Relaxed surfaces of HO7CaHg3Cd3Cl (C2/m)

Miller indices refer to the conventional cell with roughly a = 6.1 Å, b = 3.5 Å, c = 46.6 Å, beta = 92.8°. A slab's termination, or an adsorbate's site, needn't be the most stable one. Unless it was free, the lattice is the bulk crystal's, which may come from another functional.

A (001) slab (2 Ca, 6 Cd, 2 Cl, 2 H, 6 Hg and 14 O atoms), relaxed in r2SCAN+rVV10 with the first 26 atoms held:
32
Lattice="3.4951 0 0 -1.736 3.0335 0 0 0 58.7047" pbc="T T F"
Hg -0.27 2.183 12.1
O 0.421 1.783 13.921
Cd 2.178 0.764 15.069
O -1.293 2.777 16.221
Hg -0.547 2.344 18.017
O 0.198 1.912 19.813
Cd 1.958 0.892 20.965
O -1.518 2.907 22.112
Hg -0.848 2.518 23.94
O -0.174 2.128 25.76
Ca 1.553 1.126 26.951
O 3.294 0.117 28.121
H 3.288 0.12 29.084
H -0.2 2.143 29.621
O -0.206 2.146 30.584
Ca 1.536 1.136 31.753
O 3.262 0.135 32.945
Hg -1.295 2.778 34.765
O -0.625 2.389 36.593
Cd 1.131 1.371 37.739
O 2.89 0.351 38.892
Hg -1.595 2.952 40.688
O -0.85 2.52 42.484
Cd 0.91 1.499 43.636
O 2.667 0.48 44.784
Hg 3.358 0.079 46.605
Cl 0.781 1.574 7.51
Cd 2.527 0.561 9.114
O -0.943 2.574 10.27
O -1.2 2.723 48.435
Cd 0.561 1.701 49.591
Cl 2.308 0.689 51.195

A (001) slab (4 Ca, 12 Cd, 4 Cl, 4 H, 12 Hg and 28 O atoms), relaxed in r2SCAN+rVV10 with the first 34 atoms held:
64
Lattice="3.4951 0 0 -1.736 3.0335 0 0 0 105.4268" pbc="T T F"
H 3.288 0.12 29.084
H -0.2 2.143 29.621
O -0.206 2.146 30.584
Ca 1.536 1.136 31.753
O 3.262 0.135 32.945
Hg -1.295 2.778 34.765
O -0.625 2.389 36.593
Cd 1.131 1.371 37.739
O 2.89 0.351 38.892
Hg -1.595 2.952 40.688
O -0.85 2.52 42.484
Cd 0.91 1.499 43.636
O 2.667 0.48 44.784
Hg 3.358 0.079 46.605
O -1.2 2.723 48.435
Cd 0.561 1.701 49.591
Cl 2.308 0.689 51.195
Cl -1.17 2.705 54.232
Cd 0.576 1.693 55.836
O 2.337 0.672 56.992
Hg 3.01 0.281 58.822
O -1.53 2.914 60.643
Cd 0.227 1.895 61.791
O 1.987 0.875 62.943
Hg 2.733 0.442 64.739
O 3.478 0.01 66.535
Cd 0.007 2.023 67.687
O 1.763 1.005 68.834
Hg 2.432 0.616 70.662
O 3.106 0.226 72.482
Ca -0.398 2.258 73.673
O 1.343 1.248 74.843
H 1.337 1.251 75.806
H 3.08 0.241 76.343
Cl 0.781 1.574 7.51
Cd 2.527 0.561 9.114
O -0.943 2.574 10.27
Hg -0.27 2.183 12.1
O 0.421 1.783 13.921
Cd 2.178 0.764 15.069
O -1.293 2.777 16.221
Hg -0.547 2.344 18.017
O 0.198 1.912 19.813
Cd 1.958 0.892 20.965
O -1.518 2.907 22.112
Hg -0.848 2.518 23.94
O -0.174 2.128 25.76
Ca 1.553 1.126 26.951
O 3.294 0.117 28.121
O 3.074 0.244 77.306
Ca -0.415 2.268 78.475
O 1.312 1.266 79.667
Hg 1.985 0.876 81.487
O 2.655 0.487 83.315
Cd -0.82 2.502 84.461
O 0.939 1.482 85.614
Hg 1.685 1.05 87.41
O 2.43 0.617 89.206
Cd -1.041 2.63 90.358
O 0.716 1.612 91.506
Hg 1.407 1.211 93.327
O 2.08 0.82 95.157
Cd -1.39 2.833 96.313
Cl 0.357 1.82 97.917
